Relaxed structures from a DFT study of atomic Ni adsorbed on Ni-terminated δ-Ni2Si(100) (axes b < a < c)

They can include metastable forms and reference structures, such as a clean host or a free molecule. Learned potentials proposed many of the starting structures, and made any amorphous part.

A slab (Ni49Si24), relaxed in rev-vdW-DF2 with the first 32 atoms held:
73
Lattice="10.2355 0 0 -0.551 10.2207 0 0 0 20" pbc="T T F"
Ni 0.311 1.679 6
Ni 7.85 4.234 6
Ni 5.154 6.789 6
Ni 2.457 9.344 6
Ni 4.737 0.949 6.646
Ni 2.041 3.504 6.646
Ni 9.58 6.059 6.646
Ni 6.883 8.614 6.646
Si 9.008 0.055 6.872
Si 6.311 2.61 6.872
Si 3.615 5.165 6.872
Si 0.918 7.72 6.872
Si 2.542 1.332 7.232
Si -0.155 3.887 7.232
Si 7.384 6.443 7.232
Si 4.687 8.998 7.232
Ni 8.507 2.226 7.459
Ni 5.81 4.782 7.459
Ni 3.114 7.337 7.459
Ni 0.417 9.892 7.459
Ni 6.777 0.401 8.104
Ni 4.081 2.956 8.104
Ni 1.384 5.511 8.104
Ni 8.923 8.067 8.104
Ni 0.762 2.154 8.508
Ni 8.3 4.709 8.508
Ni 5.604 7.264 8.508
Ni 2.907 9.819 8.508
Ni 9.268 0.329 9.154
Ni 6.571 2.884 9.154
Ni 3.874 5.439 9.154
Ni 1.178 7.994 9.154
Si 4.991 1.227 9.367
Si 2.295 3.772 9.408
Si 9.844 6.328 9.367
Si 7.155 8.901 9.389
Si 8.719 2.469 9.776
Si 6.037 5.036 9.788
Si 3.355 7.577 9.788
Si 0.648 10.117 9.776
Ni 7.626 6.703 9.937
Ni 4.934 9.253 9.937
Ni 2.779 1.568 9.983
Ni 0.068 4.137 9.983
Ni 7.162 0.869 10.539
Ni 4.493 3.409 10.54
Ni 1.813 5.947 10.54
Ni 9.37 8.476 10.539
Ni 0.335 1.703 10.885
Ni 7.889 4.287 11.04
Ni 5.252 6.893 11.046
Ni 2.508 9.386 11.04
Ni 4.717 0.92 11.614
Ni 9.552 6.037 11.614
Ni 6.944 8.679 11.637
Ni 1.985 3.445 11.652
Ni 8.475 2.194 12.183
Si 6.252 2.569 12.237
Ni 5.779 4.796 12.199
Ni 3.129 7.306 12.199
Si 0.88 7.659 12.237
Ni 0.386 9.859 12.183
Si 3.536 5.082 12.266
Si 7.38 6.464 12.269
Si 4.709 8.994 12.269
Si 2.553 1.285 12.374
Si -0.203 3.896 12.375
Si 9.02 0.068 12.707
Ni 6.753 0.405 12.94
Ni 4.076 2.934 12.913
Ni 1.362 5.505 12.913
Ni 8.928 8.043 12.94
Ni 0.491 1.869 13.235

A slab (Ni49Si24), relaxed in rev-vdW-DF2 with the first 32 atoms held:
73
Lattice="10.2355 0 0 -0.551 10.2207 0 0 0 20" pbc="T T F"
Ni 0.311 1.679 6
Ni 7.85 4.234 6
Ni 5.154 6.789 6
Ni 2.457 9.344 6
Ni 4.737 0.949 6.646
Ni 2.041 3.504 6.646
Ni 9.58 6.059 6.646
Ni 6.883 8.614 6.646
Si 9.008 0.055 6.872
Si 6.311 2.61 6.872
Si 3.615 5.165 6.872
Si 0.918 7.72 6.872
Si 2.542 1.332 7.232
Si -0.155 3.887 7.232
Si 7.384 6.443 7.232
Si 4.687 8.998 7.232
Ni 8.507 2.226 7.459
Ni 5.81 4.782 7.459
Ni 3.114 7.337 7.459
Ni 0.417 9.892 7.459
Ni 6.777 0.401 8.104
Ni 4.081 2.956 8.104
Ni 1.384 5.511 8.104
Ni 8.923 8.067 8.104
Ni 0.762 2.154 8.508
Ni 8.3 4.709 8.508
Ni 5.604 7.264 8.508
Ni 2.907 9.819 8.508
Ni 9.268 0.329 9.154
Ni 6.571 2.884 9.154
Ni 3.874 5.439 9.154
Ni 1.178 7.994 9.154
Si 7.124 8.868 9.281
Si 4.985 1.227 9.352
Si 2.304 3.781 9.358
Si 9.844 6.322 9.352
Si 8.74 2.492 9.775
Si 6.045 5.014 9.795
Si 3.334 7.584 9.794
Si 0.669 10.138 9.775
Ni 2.783 1.586 9.945
Ni 0.086 4.142 9.944
Ni 7.624 6.678 9.923
Ni 4.91 9.25 9.922
Ni 7.158 0.911 10.522
Ni 4.503 3.4 10.545
Ni 1.804 5.957 10.545
Ni 9.411 8.473 10.523
Ni 0.356 1.726 11.003
Ni 7.907 4.242 11.073
Ni 5.167 6.803 11.051
Ni 2.461 9.402 11.072
Ni 6.827 8.555 11.498
Ni 4.744 0.917 11.604
Ni 2.019 3.482 11.592
Ni 9.548 6.064 11.605
Si 8.957 0.001 11.713
Ni 5.8 4.736 12.218
Ni 3.069 7.324 12.218
Si 2.537 1.321 12.277
Ni 8.526 2.184 12.337
Si 6.272 2.51 12.329
Si -0.166 3.882 12.277
Si 3.557 5.105 12.272
Si 7.366 6.435 12.261
Si 0.821 7.676 12.33
Si 4.682 8.979 12.261
Ni 0.374 9.909 12.337
Ni 6.856 0.31 12.908
Ni 4.057 2.925 12.905
Ni 1.354 5.486 12.906
Ni 8.827 8.14 12.908
Ni 9.2 0.259 13.83
